Relaxed point defects in Ba2PCl (R-3m)

Each is one defect in a periodic cell, named by the atoms that it adds and removes. Nearby atoms may have rearranged, and its site needn't be the most stable one. Unless it was free, the lattice is the bulk crystal's, which may come from another functional.

Cl in place of one Ba atom (Ba23Cl13P12, charge -2, atomic moments summing to 0.4 μB), loosely relaxed in r2SCAN:
48
Lattice="-9.3266 2.6923 -7.5565 -2.3316 -9.4232 -7.5565 -11.6582 1.3462 7.5565" pbc="T T T"
Cl -11.663 -6.722 -11.502
Cl -11.619 -3.402 -11.28
Ba -7.014 -6.776 -9.158
Ba -13.954 -2.739 -9.186
Ba -9.369 -2.684 -9.152
P -18.707 -5.385 -7.57
P -4.661 -5.374 -7.516
P -11.653 -1.317 -7.451
P -6.982 -1.344 -7.511
P -14.096 -5.259 -7.34
P -9.248 -5.342 -7.308
Ba -14.092 -0.059 -5.87
Ba -9.332 -8.145 -5.791
Ba -21.141 -4.126 -5.784
Ba -16.434 -4.033 -5.786
Ba -11.715 -4.011 -5.786
Ba -6.917 -3.993 -5.761
Ba -4.537 -8.147 -5.747
Ba -9.32 0.152 -5.74
Cl -16.326 -6.736 -3.752
Cl -11.632 -6.72 -3.782
Cl -6.943 -6.73 -3.738
Cl -18.722 -2.731 -3.665
Cl -14.059 -2.691 -3.72
Cl -9.301 -2.651 -3.738
Cl -4.661 -2.694 -3.748
Cl -12.194 1.042 -3.738
Cl -6.443 1.059 -3.728
Cl -16.357 1.288 -3.721
Ba -14.024 -5.371 -1.732
Ba -9.36 -5.405 -1.683
Ba -2.366 -1.369 -1.701
Ba -16.294 -1.328 -1.655
Ba -11.564 -1.297 -1.664
Ba -18.656 2.656 -1.728
Ba -13.898 2.753 -1.658
Ba -7.016 -1.299 -1.634
P -11.687 -4.084 -0.018
P -7.067 -4.082 -0.012
P -13.91 0.047 -0.019
P -4.637 -0.014 0.1
P -9.272 -0.158 0.21
Ba -13.941 -2.617 1.643
Ba -16.231 1.352 1.65
Ba -11.556 1.403 1.647
Ba -9.378 -2.794 1.767
Cl -11.662 -1.345 3.802
P -11.675 1.335 7.332

P in place of one Cl atom (Ba24Cl11P13, charge -1, atomic moments summing to 0.4 μB), loosely relaxed in r2SCAN:
48
Lattice="-9.3266 2.6923 -7.5565 -2.3316 -9.4232 -7.5565 -11.6582 1.3462 7.5565" pbc="T T T"
P -11.66 -6.732 -15.083
Cl -11.659 -4.035 -11.336
Ba -11.661 -6.732 -9.259
Ba -6.994 -6.739 -9.246
Ba -13.986 -2.687 -9.243
Ba -9.336 -2.684 -9.246
P -13.996 -5.381 -7.59
P -9.326 -5.382 -7.589
P -18.646 -5.385 -7.525
P -11.66 -1.33 -7.543
Ba -4.665 -8.066 -5.869
Ba -20.983 -4.035 -5.857
Ba -16.319 -4.036 -5.866
Ba -7.004 -4.042 -5.877
Ba -13.999 -0.002 -5.856
Ba -9.317 -0.006 -5.868
Ba -9.362 -8.056 -5.816
Ba -11.659 -4.078 -5.817
Cl -16.392 -6.745 -3.771
P -11.659 -6.73 -3.78
Cl -6.923 -6.715 -3.788
Cl -18.646 -2.687 -3.777
Cl -4.664 -2.691 -3.779
Cl -14.02 -2.642 -3.779
Cl -9.278 -2.637 -3.789
Cl -16.292 1.298 -3.779
Cl -11.666 1.343 -3.782
Cl -6.995 1.346 -3.779
Ba -13.954 -5.404 -1.742
Ba -9.354 -5.399 -1.743
Ba -16.313 -1.342 -1.702
Ba -11.662 -1.345 -1.693
Ba -6.989 -1.343 -1.687
Ba -2.323 -1.34 -1.682
Ba -18.652 2.735 -1.741
Ba -13.993 2.692 -1.692
P -16.334 -4.031 -0.013
P -11.656 -4.028 0.03
P -6.986 -4.033 -0.005
P -18.652 -0.014 -0.015
P -13.999 -0.004 0.003
P -9.329 -0.008 -0.032
P -4.652 -0.005 0.011
Ba -13.996 -2.693 1.684
Ba -9.323 -2.69 1.691
Ba -16.326 1.343 1.685
Ba -11.631 1.363 1.741
Cl -11.706 -1.4 3.787

P in place of one Ba atom (Ba23Cl12P13, charge +1), loosely relaxed in r2SCAN:
48
Lattice="-9.3266 2.6923 -7.5565 -2.3316 -9.4232 -7.5565 -11.6582 1.3462 7.5565" pbc="T T T"
Cl -11.651 -3.818 -11.46
Ba -7.09 -6.794 -9.295
Ba -13.897 -2.72 -9.301
Ba -9.428 -2.74 -9.295
P -11.655 -6.73 -8.308
P -13.578 -5.619 -7.62
P -9.744 -5.625 -7.619
P -18.558 -5.386 -7.597
P -4.777 -5.402 -7.581
P -11.655 -1.371 -7.559
P -7.068 -1.436 -7.582
Ba -7.041 -4.065 -5.86
Ba -16.296 -4.041 -5.895
Ba -14 -0.005 -5.892
Ba -9.298 -8.094 -5.766
Ba -4.626 -8.098 -5.814
Ba -20.984 -4.039 -5.849
Ba -11.66 -4.006 -5.766
Ba -9.327 0.044 -5.814
Cl -18.598 -2.661 -3.882
Cl -11.838 1.242 -3.895
Cl -6.798 1.24 -3.905
Cl -16.355 -6.699 -3.776
Cl -11.676 -6.74 -3.76
Cl -6.948 -6.729 -3.764
Cl -14.002 -2.684 -3.775
Cl -9.301 -2.655 -3.764
Cl -4.751 -2.743 -3.794
Cl -16.32 1.333 -3.775
Ba -11.651 -1.234 -1.757
Ba -13.887 2.643 -1.758
Ba -14.004 -5.359 -1.694
Ba -9.328 -5.387 -1.741
Ba -16.35 -1.362 -1.716
Ba -6.972 -1.251 -1.746
Ba -2.319 -1.339 -1.691
Ba -18.639 2.668 -1.694
P -7.006 -4.043 -0.053
P -9.321 0.472 -0.064
P -13.966 -8.062 -0.025
P -11.612 -3.957 -0.037
P -13.957 0.021 -0.043
P -4.682 0.016 -0.003
Ba -14.016 -2.682 1.64
Ba -16.326 1.319 1.638
Ba -9.317 -2.668 1.663
Ba -11.692 1.325 1.78
Cl -11.651 -1.391 3.781

P in place of one Ba atom (Ba23Cl12P13, charge +3), relaxed in r2SCAN:
48
Lattice="-9.3266 2.6923 -7.5565 -2.3316 -9.4232 -7.5565 -11.6582 1.3462 7.5565" pbc="T T T"
Cl -11.656 -3.83 -11.438
Ba -7.033 -6.826 -9.321
Ba -13.898 -2.664 -9.326
Ba -9.429 -2.676 -9.321
P -11.658 -6.731 -7.841
P -13.479 -5.678 -7.705
P -9.84 -5.68 -7.721
P -18.541 -5.386 -7.607
P -4.789 -5.407 -7.596
P -11.66 -1.375 -7.563
P -7.078 -1.444 -7.598
Ba -21.008 -4.053 -5.864
Ba -16.401 -3.989 -5.858
Ba -13.996 -0.004 -5.884
Ba -4.595 -8.097 -5.817
Ba -6.927 -3.998 -5.822
Ba -9.311 0.069 -5.818
Ba -9.163 -8.152 -5.704
Ba -11.642 -3.859 -5.703
Cl -18.633 -2.679 -3.871
Cl -11.836 1.245 -3.88
Cl -6.813 1.243 -3.883
Cl -16.332 -6.685 -3.814
Cl -11.671 -6.74 -3.825
Cl -6.964 -6.717 -3.796
Cl -13.996 -2.712 -3.813
Cl -9.3 -2.672 -3.797
Cl -4.73 -2.73 -3.782
Cl -16.339 1.352 -3.814
Ba -9.338 -5.392 -1.76
Ba -11.705 -1.263 -1.781
Ba -6.925 -1.28 -1.771
Ba -13.94 2.611 -1.781
Ba -13.991 -5.372 -1.701
Ba -16.367 -1.373 -1.723
Ba -2.303 -1.329 -1.684
Ba -18.644 2.686 -1.7
P -9.326 0.589 -0.151
P -7.003 -4.041 -0.055
P -13.967 -8.062 -0.041
P -11.603 -3.942 -0.049
P -13.958 0.02 -0.039
P -4.688 0.015 -0.005
Ba -14.017 -2.718 1.628
Ba -16.357 1.337 1.627
Ba -9.324 -2.788 1.699
Ba -11.821 1.251 1.848
Cl -11.623 -1.381 3.742

P in place of one Ba atom (Ba23Cl12P13, charge -1), relaxed in r2SCAN:
48
Lattice="-9.3266 2.6923 -7.5565 -2.3316 -9.4232 -7.5565 -11.6582 1.3462 7.5565" pbc="T T T"
Cl -11.616 -3.801 -11.509
Ba -7.161 -6.743 -9.275
Ba -13.862 -2.682 -9.318
Ba -9.449 -2.65 -9.291
P -11.628 -6.282 -7.92
P -18.56 -5.417 -7.63
P -4.767 -5.391 -7.604
P -16.261 -1.46 -7.624
P -7.044 -1.367 -7.593
P -13.675 -5.304 -7.54
P -9.609 -5.25 -7.484
P -11.656 -1.286 -7.518
Ba -9.584 -8.076 -5.977
Ba -20.993 -4.085 -5.878
Ba -16.213 -4.104 -5.926
Ba -7.074 -4.046 -5.898
Ba -14.05 0.044 -5.893
Ba -4.677 -8.074 -5.841
Ba -9.319 0.071 -5.808
Ba -11.677 -3.913 -5.646
Cl -4.682 -2.735 -3.854
Cl -6.788 1.234 -3.919
Cl -11.829 1.257 -3.913
Cl -16.382 -6.725 -3.787
Cl -6.946 -6.721 -3.81
Cl -18.625 -2.827 -3.8
Cl -14.094 -2.663 -3.759
Cl -9.26 -2.642 -3.778
Cl -16.314 1.359 -3.77
Cl -11.685 -6.76 -3.719
Ba -9.293 -5.427 -1.756
Ba -13.827 2.68 -1.769
Ba -14.051 -5.402 -1.737
Ba -16.34 -1.33 -1.719
Ba -11.593 -1.336 -1.748
Ba -7.022 -1.342 -1.716
Ba -2.367 -1.307 -1.708
Ba -18.643 2.675 -1.722
P -11.684 -4.124 -0.094
P -13.929 0.045 -0.082
P -4.712 0.06 -0.009
P -9.329 -0.408 0.075
Ba -13.975 -2.675 1.59
Ba -16.272 1.318 1.636
Ba -11.411 1.318 1.559
Ba -9.318 -2.902 1.711
Cl -11.687 -1.341 3.772
P -11.672 1.341 7.522

P in place of one Ba atom (Ba23Cl12P13, charge -3), relaxed in r2SCAN:
48
Lattice="-9.3266 2.6923 -7.5565 -2.3316 -9.4232 -7.5565 -11.6582 1.3462 7.5565" pbc="T T T"
Cl -11.726 -3.795 -11.532
Ba -13.945 -2.852 -9.252
Ba -7.203 -6.69 -9.173
Ba -9.394 -2.903 -9.171
P -10.291 -5.949 -8.407
P -18.755 -5.359 -7.658
P -14.298 -5.345 -7.454
P -11.686 -1.381 -7.544
P -8.865 -5.124 -7.026
Ba -9.506 -8.027 -6.041
Ba -11.704 -4.221 -6.043
Ba -16.457 -4.003 -5.869
Ba -14.063 -0.046 -5.92
Ba -4.709 -8.075 -5.842
Ba -21.09 -4.098 -5.837
Ba -9.349 -0.042 -5.842
Ba -6.723 -3.882 -5.659
Cl -6.823 1.165 -3.978
Cl -11.881 1.222 -3.919
Cl -16.396 -6.754 -3.751
Cl -11.743 -6.778 -3.846
Cl -14.091 -2.732 -3.814
Cl -4.484 -2.586 -3.77
Cl -16.407 1.277 -3.815
Cl -6.902 -6.768 -3.746
Cl -18.759 -2.757 -3.732
Cl -9.309 -2.592 -3.746
Ba -9.348 -5.395 -1.821
Ba -11.641 -1.34 -1.773
Ba -13.979 2.71 -1.772
Ba -14.067 -5.42 -1.747
Ba -16.358 -1.368 -1.725
Ba -2.371 -1.373 -1.677
Ba -7.113 -1.222 -1.699
Ba -18.724 2.644 -1.747
P -11.688 -4.134 -0.1
P -7.033 -4.056 -0.123
P -14.007 -0.006 -0.117
P -16.288 -4.036 -0.014
P -18.636 0.025 -0.016
P -4.704 -0.012 0.012
P -0.055 -0.031 -0.015
P -9.448 -0.289 0.107
Ba -11.633 1.365 1.531
Ba -13.927 -2.672 1.611
Ba -16.275 1.394 1.611
Ba -9.369 -2.828 1.69
Cl -11.715 -1.398 3.805

P in place of one Ba atom (Ba23Cl12P13, charge +2, atomic moments summing to 0.4 μB), relaxed in r2SCAN:
48
Lattice="-9.3266 2.6923 -7.5565 -2.3316 -9.4232 -7.5565 -11.6582 1.3462 7.5565" pbc="T T T"
Cl -11.655 -3.819 -11.453
Ba -7.066 -6.81 -9.306
Ba -13.898 -2.698 -9.313
Ba -9.431 -2.713 -9.306
P -11.657 -6.73 -8.075
P -13.524 -5.652 -7.666
P -9.794 -5.653 -7.673
P -18.549 -5.385 -7.602
P -4.784 -5.401 -7.588
P -11.659 -1.373 -7.559
P -7.07 -1.443 -7.589
Ba -20.999 -4.047 -5.857
Ba -16.352 -4.017 -5.873
Ba -13.999 -0.005 -5.884
Ba -4.613 -8.095 -5.815
Ba -6.978 -4.029 -5.838
Ba -9.317 0.053 -5.815
Ba -9.236 -8.121 -5.737
Ba -11.652 -3.938 -5.736
Cl -18.608 -2.666 -3.883
Cl -11.837 1.244 -3.892
Cl -6.802 1.239 -3.898
Cl -16.343 -6.695 -3.793
Cl -11.673 -6.74 -3.793
Cl -6.962 -6.723 -3.781
Cl -13.996 -2.699 -3.792
Cl -9.303 -2.668 -3.782
Cl -4.745 -2.739 -3.789
Cl -16.328 1.346 -3.793
Ba -6.954 -1.263 -1.758
Ba -11.672 -1.245 -1.77
Ba -13.908 2.631 -1.77
Ba -14.001 -5.364 -1.695
Ba -9.332 -5.389 -1.748
Ba -16.354 -1.365 -1.719
Ba -2.314 -1.336 -1.688
Ba -18.641 2.672 -1.694
P -9.324 0.537 -0.111
P -13.969 -8.063 -0.036
P -11.606 -3.95 -0.045
P -7.005 -4.043 -0.049
P -13.955 0.022 -0.041
P -4.687 0.014 -0.002
Ba -14.011 -2.697 1.634
Ba -16.336 1.331 1.633
Ba -9.324 -2.731 1.684
Ba -11.753 1.29 1.813
Cl -11.639 -1.384 3.765

P in place of one Ba atom (Ba23Cl12P13, charge -2, atomic moments summing to 0.4 μB), loosely relaxed in r2SCAN:
48
Lattice="-9.3266 2.6923 -7.5565 -2.3316 -9.4232 -7.5565 -11.6582 1.3462 7.5565" pbc="T T T"
Cl -11.715 -3.793 -11.517
Ba -13.963 -2.832 -9.257
Ba -7.168 -6.748 -9.193
Ba -9.423 -2.821 -9.199
P -10.309 -5.945 -8.502
P -18.745 -5.373 -7.653
P -11.683 -1.37 -7.55
P -14.261 -5.332 -7.43
P -8.966 -5.209 -7.046
Ba -11.754 -4.152 -6.003
Ba -9.439 -8.133 -5.95
Ba -21.079 -4.092 -5.85
Ba -16.461 -4.007 -5.859
Ba -14.059 -0.049 -5.914
Ba -4.689 -8.082 -5.841
Ba -9.348 -0.02 -5.839
Ba -6.746 -3.899 -5.695
Cl -6.811 1.163 -3.973
Cl -11.713 -6.762 -3.853
Cl -11.876 1.222 -3.912
Cl -6.944 -6.758 -3.769
Cl -14.045 -2.73 -3.814
Cl -9.32 -2.62 -3.76
Cl -4.537 -2.62 -3.767
Cl -16.384 1.312 -3.812
Cl -16.415 -6.755 -3.748
Cl -18.779 -2.754 -3.721
Ba -9.354 -5.397 -1.796
Ba -11.625 -1.32 -1.758
Ba -13.958 2.713 -1.757
Ba -14.059 -5.414 -1.746
Ba -16.343 -1.365 -1.744
Ba -2.366 -1.366 -1.688
Ba -7.087 -1.251 -1.708
Ba -18.716 2.649 -1.744
P -11.69 -4.11 -0.095
P -7.042 -4.057 -0.105
P -14 -0.005 -0.107
P -16.324 -4.034 -0.032
P -18.66 -0.017 -0.035
P -4.692 -0.019 0.013
P -0.048 -0.027 -0.025
P -9.389 -0.211 0.124
Ba -13.942 -2.676 1.608
Ba -16.283 1.384 1.604
Ba -11.639 1.373 1.557
Ba -9.371 -2.808 1.687
Cl -11.722 -1.419 3.808

Ba in place of one Cl atom (Ba25Cl11P12, charge +1, atomic moments summing to 0.5 μB), loosely relaxed in r2SCAN:
48
Lattice="-9.3266 2.6923 -7.5565 -2.3316 -9.4232 -7.5565 -11.6582 1.3462 7.5565" pbc="T T T"
Cl -11.664 -4.096 -11.307
Ba -11.666 -6.733 -9.298
Ba -7.042 -6.723 -9.232
Ba -13.997 -2.7 -9.209
Ba -9.342 -2.737 -9.234
P -11.649 -1.222 -7.657
P -4.714 -5.421 -7.582
P -7.053 -1.369 -7.584
P -18.609 -5.392 -7.531
P -16.319 -1.344 -7.523
P -13.924 -5.439 -7.387
P -9.399 -5.427 -7.341
Ba -4.557 -8.099 -5.915
Ba -20.962 -4.023 -5.907
Ba -13.959 0.018 -5.875
Ba -9.292 0.107 -5.915
Ba -16.311 -4.044 -5.784
Ba -6.98 -4.028 -5.818
Ba -11.64 -3.483 -5.752
Ba -8.839 -8.343 -5.748
Ba -11.649 -6.724 -5.667
Cl -16.508 -6.72 -3.771
Cl -18.712 -2.727 -3.756
Cl -4.712 -2.72 -3.762
Cl -11.639 1.361 -3.76
Cl -6.833 -6.788 -3.727
Cl -14.006 -2.498 -3.741
Cl -9.292 -2.519 -3.731
Cl -16.158 1.235 -3.738
Cl -7.045 1.371 -3.748
Ba -13.954 -5.324 -1.77
Ba -2.264 -1.306 -1.802
Ba -18.587 2.698 -1.772
Ba -9.33 -5.384 -1.687
Ba -16.393 -1.386 -1.731
Ba -7.007 -1.347 -1.653
Ba -11.653 -1.319 -1.631
Ba -13.962 2.684 -1.629
P -13.933 -8.04 -0.088
P -4.554 -0.053 -0.101
P -11.644 -3.994 0.027
P -14.124 -0.078 -0.005
P -9.342 0.089 0.163
Ba -14.065 -2.791 1.698
Ba -16.444 1.333 1.697
Ba -9.326 -2.675 1.772
Ba -12.137 1.07 1.849
Cl -11.747 -1.51 3.786

Ba in place of one Cl atom (Ba25Cl11P12, charge +3), loosely relaxed in r2SCAN:
48
Lattice="-9.3266 2.6923 -7.5565 -2.3316 -9.4232 -7.5565 -11.6582 1.3462 7.5565" pbc="T T T"
Cl -11.671 -4.113 -11.301
Ba -11.668 -6.739 -9.242
Ba -7.068 -6.716 -9.247
Ba -9.347 -2.763 -9.247
Ba -13.98 -2.699 -9.225
P -11.634 -1.199 -7.702
P -18.615 -5.394 -7.623
P -4.744 -5.421 -7.568
P -7.068 -1.393 -7.568
P -16.289 -1.329 -7.524
P -13.849 -5.457 -7.212
P -9.472 -5.467 -7.222
Ba -20.961 -4.025 -5.963
Ba -4.526 -8.126 -5.93
Ba -13.946 0.028 -5.89
Ba -9.299 0.146 -5.928
Ba -8.76 -8.365 -5.809
Ba -16.358 -4.031 -5.793
Ba -6.986 -4.03 -5.773
Ba -11.618 -3.394 -5.809
Ba -11.666 -6.736 -5.457
Cl -16.47 -6.679 -3.788
Cl -18.736 -2.738 -3.771
Cl -4.723 -2.726 -3.759
Cl -11.614 1.374 -3.755
Cl -6.84 -6.803 -3.713
Cl -13.963 -2.564 -3.742
Cl -9.31 -2.518 -3.713
Cl -16.198 1.306 -3.743
Cl -7.067 1.373 -3.743
Ba -2.265 -1.302 -1.869
Ba -16.419 -1.399 -1.754
Ba -14.085 -5.266 -1.731
Ba -9.21 -5.317 -1.66
Ba -6.998 -1.331 -1.666
Ba -18.595 2.553 -1.732
Ba -11.65 -1.303 -1.637
Ba -13.95 2.678 -1.639
P -13.907 -8.029 -0.203
P -11.648 -4.003 -0.068
P -14.157 -0.093 -0.06
P -4.528 -0.05 -0.141
P -9.323 0.16 0.345
Ba -14.062 -2.797 1.697
Ba -16.451 1.338 1.699
Ba -9.338 -2.723 1.761
Ba -12.213 1.022 1.773
Cl -11.693 -1.499 3.77

Ba in place of one Cl atom (Ba25Cl11P12, charge -1, atomic moments summing to 0.7 μB), loosely relaxed in r2SCAN:
48
Lattice="-9.3266 2.6923 -7.5565 -2.3316 -9.4232 -7.5565 -11.6582 1.3462 7.5565" pbc="T T T"
Cl -11.631 -4.076 -11.337
Ba -7.066 -6.703 -9.232
Ba -9.335 -2.77 -9.233
Ba -13.949 -2.704 -9.243
Ba -11.673 -6.74 -9.136
P -18.657 -5.382 -7.65
P -11.613 -1.288 -7.599
P -13.986 -5.384 -7.466
P -4.735 -5.393 -7.522
P -7.04 -1.402 -7.516
P -9.387 -5.418 -7.44
Ba -20.971 -4.027 -5.979
Ba -4.593 -8.103 -5.884
Ba -13.95 0.026 -5.89
Ba -9.318 0.08 -5.882
Ba -9.179 -8.167 -5.814
Ba -7.05 -4.072 -5.756
Ba -16.33 -4.045 -5.846
Ba -11.667 -3.855 -5.82
Cl -6.739 -6.782 -3.763
Cl -16.577 -6.677 -3.795
Ba -11.658 -6.73 -3.779
Cl -18.673 -2.704 -3.78
Cl -4.664 -2.691 -3.779
Cl -14.091 -2.511 -3.779
Cl -9.251 -2.448 -3.765
Cl -16.22 1.168 -3.78
Cl -11.638 1.36 -3.779
Cl -7.022 1.386 -3.779
Ba -2.277 -1.31 -1.802
Ba -14.138 -5.292 -1.745
Ba -9.194 -5.307 -1.733
Ba -16.361 -1.369 -1.668
Ba -11.648 -1.339 -1.706
Ba -6.986 -1.304 -1.683
Ba -18.645 2.511 -1.738
Ba -13.981 2.701 -1.713
P -13.93 -8.042 -0.119
P -11.661 -4.037 -0.087
P -6.951 -4.016 -0.006
P -14.034 -0.02 0.005
P -4.592 0.01 -0.037
P -9.325 0.001 0.086
Ba -13.999 -2.732 1.682
Ba -9.337 -2.697 1.704
Ba -11.791 1.272 1.731
Ba -16.362 1.361 1.685
Cl -11.734 -1.588 3.763

Ba in place of one Cl atom (Ba25Cl11P12, charge -3), relaxed in r2SCAN:
48
Lattice="-9.3266 2.6923 -7.5565 -2.3316 -9.4232 -7.5565 -11.6582 1.3462 7.5565" pbc="T T T"
Cl -11.657 -4.04 -11.339
Ba -11.676 -6.741 -9.188
Ba -7.043 -6.736 -9.236
Ba -13.951 -2.71 -9.22
Ba -9.354 -2.734 -9.236
P -18.647 -5.374 -7.571
P -9.356 -5.402 -7.556
P -4.706 -5.394 -7.576
P -7.026 -1.373 -7.575
P -13.997 -5.393 -7.545
P -11.627 -1.317 -7.539
Ba -4.618 -8.072 -5.878
Ba -20.964 -4.024 -5.928
Ba -13.974 0.011 -5.884
Ba -9.303 0.043 -5.878
Ba -9.284 -8.089 -5.792
Ba -16.297 -4.056 -5.843
Ba -7.046 -4.068 -5.826
Ba -11.649 -4.001 -5.793
Cl -16.564 -6.74 -3.783
Ba -11.658 -6.73 -3.781
Cl -6.752 -6.718 -3.773
Cl -18.647 -2.688 -3.783
Cl -4.664 -2.691 -3.781
Cl -14.113 -2.486 -3.78
Cl -9.189 -2.478 -3.772
Cl -16.198 1.142 -3.78
Cl -11.664 1.345 -3.773
Cl -6.998 1.351 -3.779
Ba -14.031 -5.37 -1.767
Ba -9.262 -5.348 -1.753
Ba -18.661 2.658 -1.767
Ba -16.336 -1.353 -1.675
Ba -11.656 -1.376 -1.715
Ba -6.99 -1.303 -1.663
Ba -2.283 -1.316 -1.732
Ba -14.016 2.71 -1.716
P -13.961 -8.057 -0.003
P -11.648 -4.037 -0.018
P -6.974 -4.025 -0.021
P -14.01 -0.01 0.018
P -9.337 0.001 0.015
P -4.621 0.012 0.018
Ba -13.992 -2.732 1.66
Ba -9.331 -2.661 1.713
Ba -16.357 1.368 1.662
Ba -11.726 1.31 1.752
Cl -11.796 -1.559 3.772

Ba in place of one Cl atom (Ba25Cl11P12, charge +2, atomic moments summing to 0.2 μB), relaxed in r2SCAN:
48
Lattice="-9.3266 2.6923 -7.5565 -2.3316 -9.4232 -7.5565 -11.6582 1.3462 7.5565" pbc="T T T"
Cl -11.67 -4.097 -11.301
Ba -11.672 -6.738 -9.311
Ba -7.039 -6.718 -9.245
Ba -13.995 -2.697 -9.215
Ba -9.339 -2.736 -9.246
P -11.64 -1.214 -7.671
P -4.721 -5.424 -7.58
P -7.061 -1.373 -7.58
P -18.612 -5.396 -7.54
P -16.306 -1.337 -7.525
P -13.908 -5.425 -7.326
P -9.42 -5.437 -7.343
Ba -4.548 -8.101 -5.914
Ba -20.965 -4.026 -5.899
Ba -13.958 0.019 -5.885
Ba -9.29 0.115 -5.913
Ba -8.783 -8.343 -5.772
Ba -16.342 -4.029 -5.791
Ba -6.983 -4.029 -5.811
Ba -11.615 -3.432 -5.771
Ba -11.667 -6.734 -5.723
Cl -16.473 -6.704 -3.779
Cl -18.713 -2.725 -3.762
Cl -4.717 -2.723 -3.755
Cl -6.829 -6.804 -3.715
Cl -13.969 -2.559 -3.738
Cl -9.306 -2.509 -3.717
Cl -16.195 1.3 -3.739
Cl -11.638 1.358 -3.749
Cl -7.052 1.367 -3.743
Ba -2.248 -1.297 -1.813
Ba -9.314 -5.377 -1.678
Ba -13.973 -5.334 -1.737
Ba -16.411 -1.394 -1.739
Ba -7.001 -1.347 -1.659
Ba -18.602 2.684 -1.736
Ba -11.655 -1.322 -1.617
Ba -13.967 2.686 -1.617
P -13.926 -8.038 -0.083
P -4.541 -0.048 -0.114
P -11.648 -3.997 0.016
P -14.144 -0.087 -0.032
P -9.322 0.093 0.23
Ba -14.072 -2.796 1.703
Ba -16.454 1.329 1.703
Ba -9.33 -2.714 1.764
Ba -12.19 1.04 1.814
Cl -11.712 -1.488 3.776

Ba in place of one Cl atom (Ba25Cl11P12, charge -2, atomic moments summing to 0.4 μB), relaxed in r2SCAN:
48
Lattice="-9.3266 2.6923 -7.5565 -2.3316 -9.4232 -7.5565 -11.6582 1.3462 7.5565" pbc="T T T"
Cl -11.632 -4.085 -11.336
Ba -7.062 -6.709 -9.228
Ba -9.342 -2.764 -9.226
Ba -13.957 -2.708 -9.243
Ba -11.672 -6.738 -9.144
P -18.645 -5.388 -7.607
P -11.618 -1.298 -7.574
P -13.998 -5.379 -7.508
P -4.726 -5.393 -7.537
P -7.035 -1.392 -7.541
P -9.379 -5.417 -7.438
Ba -20.971 -4.03 -5.971
Ba -4.596 -8.097 -5.888
Ba -16.33 -4.047 -5.852
Ba -13.963 0.017 -5.892
Ba -9.311 0.074 -5.89
Ba -9.211 -8.165 -5.812
Ba -7.042 -4.063 -5.774
Ba -11.676 -3.899 -5.813
Cl -6.742 -6.769 -3.779
Cl -16.574 -6.69 -3.78
Ba -11.658 -6.729 -3.779
Cl -18.672 -2.704 -3.774
Cl -4.664 -2.691 -3.779
Cl -14.1 -2.517 -3.783
Cl -9.231 -2.443 -3.783
Cl -16.211 1.173 -3.776
Cl -11.639 1.36 -3.784
Cl -7.021 1.394 -3.778
Ba -2.285 -1.32 -1.785
Ba -14.106 -5.294 -1.746
Ba -9.229 -5.326 -1.737
Ba -16.348 -1.361 -1.667
Ba -11.646 -1.347 -1.707
Ba -6.992 -1.31 -1.689
Ba -18.636 2.555 -1.745
Ba -13.982 2.704 -1.706
P -13.939 -8.043 -0.12
P -11.658 -4.028 -0.047
P -6.962 -4.016 -0.02
P -14.024 -0.019 0.017
P -9.327 -0.008 0.045
P -4.601 0.01 -0.022
Ba -13.993 -2.727 1.687
Ba -9.339 -2.688 1.706
Ba -11.755 1.29 1.735
Ba -16.354 1.365 1.685
Cl -11.754 -1.593 3.78

Ba in place of one P atom (Ba25Cl12P11, charge +1, atomic moments summing to 0.6 μB), relaxed in r2SCAN:
48
Lattice="-9.3266 2.6923 -7.5565 -2.3316 -9.4232 -7.5565 -11.6582 1.3462 7.5565" pbc="T T T"
Cl -11.645 -4.06 -11.25
Ba -7.18 -6.661 -9.357
Ba -9.284 -2.797 -9.261
Ba -11.669 -6.762 -9.161
Ba -13.991 -2.811 -9.174
Ba -4.2 -8.342 -8.647
P -18.719 -5.377 -7.571
P -13.997 -5.439 -7.459
P -9.297 -5.43 -7.519
P -11.598 -1.497 -7.51
P -16.215 -1.314 -7.517
Ba -6.956 -4.064 -5.909
Ba -20.98 -3.992 -5.893
Ba -13.881 0.031 -5.86
Ba -9.326 -0.048 -5.879
Ba -9.217 -8.115 -5.84
Ba -11.602 -4.115 -5.809
Ba -16.336 -4.028 -5.83
Ba -4.739 -8.019 -5.482
Cl -16.503 -6.671 -4.047
Cl -11.378 -6.692 -3.79
Cl -4.739 -2.86 -3.848
Cl -18.682 -2.709 -3.804
Cl -9.268 -2.652 -3.786
Cl -13.879 -2.534 -3.81
Cl -16.247 1.351 -3.752
Cl -7.074 1.365 -3.824
Cl -6.981 -6.715 -3.698
Cl -11.602 1.35 -3.701
Ba -13.453 -5.001 -1.931
Ba -2.435 -1.989 -1.925
Ba -18.622 2.685 -1.791
Ba -9.172 -5.357 -1.683
Ba -16.274 -1.358 -1.71
Ba -6.959 -1.347 -1.685
Ba -11.548 -1.242 -1.625
Ba -13.997 2.633 -1.596
P -16.267 -4.135 -0.103
P -18.675 0.014 -0.052
P -4.519 -0.01 -0.069
P -11.473 -3.99 0.015
P -13.976 -0.068 0.063
P -9.245 0.006 0.099
Ba -13.946 -2.812 1.651
Ba -16.354 1.321 1.679
Ba -9.207 -2.681 1.762
Ba -11.659 1.3 1.846
Cl -11.648 -1.612 3.733
